Relaxed structures from a DFT study of the gas-phase protolysis HfI4 + CH3OH → Hf(CH3O)I3 + HI

They can include metastable forms and fragments. Learned potentials proposed many of the starting structures.

A free molecule (1 C, 3 H, 1 Hf, 3 I and 1 O atoms, singlet), relaxed in ωB97X-D3(BJ):
9
pbc="F F F"
Hf -0.916 -0.698 -0.971
C 1.072 0.818 1.138
H 1.069 0.283 2.1
H 2.097 0.836 0.735
H 0.727 1.852 1.296
O 0.218 0.167 0.23
I 0.529 -1.474 -3.074
I -1.984 -2.805 0.268
I -2.813 1.021 -1.722

The reactants' complex (1 C, 4 H, 1 Hf, 4 I and 1 O atoms, singlet), relaxed in ωB97X-D3(BJ):
11
pbc="F F F"
Hf -0.331 -1.508 0.369
I -2.187 -0.061 1.636
I -0.671 -1.576 -2.286
I 2.071 -1.841 1.58
I -1.241 -3.946 0.933
C 0.154 1.728 -0.57
H -0.588 1.445 -1.326
H -0.332 2.3 0.234
H 0.959 2.309 -1.041
O 0.695 0.501 -0.045
H 1.471 0.649 0.516
